Relaxed point defects in GeAs4Al4O18 (Cmm2)

Each is one defect in a periodic cell, named by the atoms that it adds and removes. Nearby atoms may have rearranged, and its site needn't be the most stable one. Unless it was free, the lattice is the bulk crystal's, which may come from another functional.

One O vacancy (Al32As32Ge8O143), relaxed in r2SCAN:
215
Lattice="6.174 -6.1736 0 -6.174 -6.1736 0 0 0 -25.4674" pbc="T T T"
O -1.167 -9.267 -25.458
O 1.21 -9.268 -25.46
O -4.252 -6.174 -25.464
O 1.931 -6.174 -25.461
O 4.305 -6.174 -25.46
O -1.167 -3.08 -25.458
O 1.21 -3.079 -25.46
Ge -3.068 -9.264 -25.439
Ge -6.149 -6.174 -25.439
Ge 0.032 -6.174 -25.449
Ge -3.068 -3.083 -25.439
O 0.031 -11.117 -24.058
O -3.06 -8.022 -24.069
O 3.112 -8.027 -24.06
O 0.039 -7.415 -24.081
O 0.039 -4.932 -24.081
O -3.06 -4.325 -24.069
O 3.112 -4.32 -24.06
O 0.031 -1.23 -24.058
As 0.019 -9.263 -24.024
As -3.056 -6.174 -24.046
As 3.133 -6.174 -24.026
As 0.019 -3.084 -24.024
O -1.177 -9.262 -22.672
O 1.211 -9.282 -22.684
O -4.208 -6.174 -22.663
O -1.819 -6.174 -22.741
Al 0.061 -6.174 -22.657
O 1.928 -6.174 -22.704
O 4.315 -6.174 -22.659
O -1.177 -3.085 -22.672
O 1.211 -3.065 -22.684
Al -3.076 -9.242 -22.623
Al -6.107 -6.174 -22.624
Al -3.076 -3.105 -22.623
Al 0.025 -9.239 -21.254
Al -2.888 -6.174 -21.307
Al 3.058 -6.174 -21.271
Al 0.025 -3.108 -21.254
O 3.093 -8.093 -21.161
O 0.064 -7.369 -21.209
O 0.064 -4.979 -21.209
O 3.093 -4.254 -21.161
O 0.067 -11.175 -21.127
O -3.128 -8.032 -21.121
O -3.128 -4.316 -21.121
O 0.067 -1.172 -21.127
O -1.777 -6.174 -19.857
As -0.014 -6.174 -19.888
O -1.19 -9.281 -19.782
As 3.085 -9.257 -19.819
O 1.199 -9.233 -19.766
O 1.866 -6.174 -19.779
O 4.224 -6.174 -19.793
As 5.963 -6.174 -19.838
O -1.19 -3.066 -19.782
O 1.199 -3.114 -19.766
As 3.085 -3.09 -19.819
O 0.037 -11.172 -18.463
O 0.037 -1.175 -18.463
As -0.001 -9.219 -18.391
O -3.075 -8.17 -18.422
O 3.077 -8.002 -18.421
O -0.004 -7.373 -18.43
As -3.274 -6.174 -18.434
O -0.004 -4.974 -18.43
O 3.077 -4.345 -18.421
O -3.075 -4.177 -18.422
As -0.001 -3.129 -18.391
As 3.003 -6.174 -18.348
O -2.004 -6.174 -17.099
O -1.185 -9.294 -17.044
O 1.168 -9.261 -17.033
Al 3.078 -9.234 -16.954
Al -0.096 -6.174 -16.973
O 1.852 -6.174 -17.003
O 4.244 -6.174 -17.04
O -1.185 -3.053 -17.044
O 1.168 -3.086 -17.033
Al 3.078 -3.113 -16.954
O -4.347 -6.174 -16.929
Al 6.154 -6.174 -16.938
O -0.052 -7.363 -15.559
O -0.052 -4.984 -15.559
O -0.049 -11.155 -15.531
Ge -0.021 -9.264 -15.524
O -3.096 -8.087 -15.545
O 3.071 -8.061 -15.542
Ge -3.123 -6.174 -15.542
Ge 3.065 -6.174 -15.512
O -3.096 -4.26 -15.545
O 3.071 -4.286 -15.542
Ge -0.021 -3.083 -15.524
O -0.049 -1.192 -15.531
O 1.216 -9.255 -14.155
O -1.882 -6.174 -14.161
O 1.818 -6.174 -14.152
O 1.216 -3.092 -14.155
O -1.255 -9.261 -14.147
As 3.071 -9.263 -14.109
O -4.347 -6.174 -14.144
As -0.034 -6.174 -14.117
O 4.297 -6.174 -14.139
As 6.153 -6.174 -14.1
O -1.255 -3.086 -14.147
As 3.071 -3.084 -14.109
O -0.018 -11.153 -12.759
O -3.106 -8.067 -12.764
O 3.066 -8.068 -12.765
O -0.024 -7.366 -12.77
O -0.024 -4.981 -12.77
O -3.106 -4.28 -12.764
O 3.066 -4.279 -12.765
O -0.018 -1.194 -12.759
Al -0.017 -9.26 -12.721
Al -3.109 -6.174 -12.725
Al 3.063 -6.174 -12.718
Al -0.017 -3.088 -12.721
Al 3.074 -9.26 -11.344
O -1.914 -6.174 -11.25
Al -0.016 -6.174 -11.348
Al 6.16 -6.174 -11.34
Al 3.074 -3.087 -11.344
O -1.2 -9.26 -11.246
O 1.174 -9.258 -11.248
O -4.288 -6.174 -11.245
O 1.884 -6.174 -11.245
O 4.259 -6.174 -11.247
O -1.2 -3.088 -11.246
O 1.174 -3.089 -11.248
O -0.009 -11.148 -9.852
As -0.011 -9.26 -9.939
O -3.096 -8.062 -9.853
O 3.078 -8.061 -9.853
O -0.01 -7.372 -9.855
As -3.097 -6.174 -9.94
As 3.076 -6.174 -9.938
O -0.01 -4.975 -9.855
O -3.096 -4.285 -9.853
O 3.078 -4.286 -9.853
As -0.011 -3.087 -9.939
O -0.009 -1.199 -9.852
O -1.208 -9.26 -8.513
O 1.197 -9.26 -8.515
As 3.081 -9.26 -8.469
O -4.295 -6.174 -8.513
O -1.89 -6.174 -8.515
As -0.007 -6.174 -8.471
O 1.879 -6.174 -8.514
O 4.284 -6.174 -8.514
As 6.168 -6.174 -8.468
O -1.208 -3.087 -8.513
O 1.197 -3.087 -8.515
As 3.081 -3.087 -8.469
O -0.001 -11.16 -7.116
Al 0 -9.26 -7.076
O -3.088 -8.073 -7.117
O 3.086 -8.073 -7.117
O -0.001 -7.361 -7.118
Al -3.087 -6.174 -7.078
Al 3.087 -6.174 -7.076
O -0.001 -4.986 -7.118
O -3.088 -4.274 -7.117
O 3.086 -4.274 -7.117
Al 0 -3.087 -7.076
O -0.001 -1.188 -7.116
Al -3.082 -9.26 -5.699
Al -6.169 -6.174 -5.699
Al 0.005 -6.174 -5.701
Al -3.082 -3.087 -5.699
O -1.181 -9.261 -5.6
O 1.192 -9.261 -5.602
O -4.268 -6.174 -5.601
O -1.895 -6.174 -5.604
O 1.906 -6.174 -5.601
O 4.279 -6.174 -5.602
O -1.181 -3.087 -5.6
O 1.192 -3.086 -5.602
As 0.009 -9.261 -4.29
As -3.078 -6.174 -4.292
As 3.096 -6.174 -4.29
As 0.009 -3.086 -4.29
O 0.01 -11.149 -4.208
O -3.076 -8.062 -4.209
O 3.097 -8.062 -4.208
O 0.01 -7.372 -4.21
O 0.01 -4.975 -4.21
O -3.076 -4.286 -4.209
O 3.097 -4.285 -4.208
O 0.01 -1.198 -4.208
O -1.184 -9.261 -2.868
O 1.213 -9.261 -2.869
O -4.272 -6.174 -2.869
O -1.873 -6.174 -2.872
O 1.902 -6.174 -2.87
O 4.3 -6.174 -2.869
O -1.184 -3.086 -2.868
O 1.213 -3.086 -2.869
As -3.074 -9.26 -2.833
As -6.162 -6.174 -2.833
As 0.014 -6.174 -2.837
As -3.074 -3.087 -2.833
O 0.018 -11.167 -1.476
O -3.068 -8.081 -1.478
O 3.104 -8.079 -1.478
O 0.02 -7.355 -1.481
O 0.02 -4.992 -1.481
O -3.068 -4.267 -1.478
O 3.104 -4.268 -1.478
O 0.018 -1.18 -1.476
Al 0.02 -9.262 -1.405
Al -3.066 -6.174 -1.413
Al 3.106 -6.174 -1.407
Al 0.02 -3.086 -1.405
O -1.873 -6.174 -0.005
